Relaxed structures from a DFT study of gaseous GaMeI2; name: diiodo(methyl)gallium

They can include metastable forms and fragments. An ion may have rearranged or come apart. Learned potentials proposed many of the starting structures.

The neutral form of GaMeI2 (1 C, 1 Ga, 3 H and 2 I atoms, singlet), relaxed in ωB97X-D3(BJ):
7
pbc="F F F"
Ga 0.466 0.41 0.648
C -0.541 -0.501 -0.75
H -1.235 0.21 -1.206
H 0.137 -0.861 -1.525
H -1.111 -1.333 -0.336
I 2.386 1.859 0.137
I -0.103 0.216 3.033

The cation of GaMeI2 (1 C, 1 Ga, 3 H and 2 I atoms, charge +1, doublet), relaxed in ωB97X-D3(BJ):
7
pbc="F F F"
Ga 0.325 0.304 0.548
C -0.571 -0.536 -0.932
H -1.049 0.236 -1.536
H 0.169 -1.062 -1.538
H -1.318 -1.236 -0.559
I 2.226 1.87 0.975
I 0.218 0.423 3.041

The anion of GaMeI2 (1 C, 1 Ga, 3 H and 2 I atoms, charge -1, doublet), relaxed in ωB97X-D3(BJ):
7
pbc="F F F"
Ga 0.9 -0.269 0.687
C -0.539 -0.459 -0.705
H -1.104 0.477 -0.748
H -0.102 -0.656 -1.688
H -1.219 -1.273 -0.44
I 2.371 1.791 -0.039
I -0.307 0.39 2.932
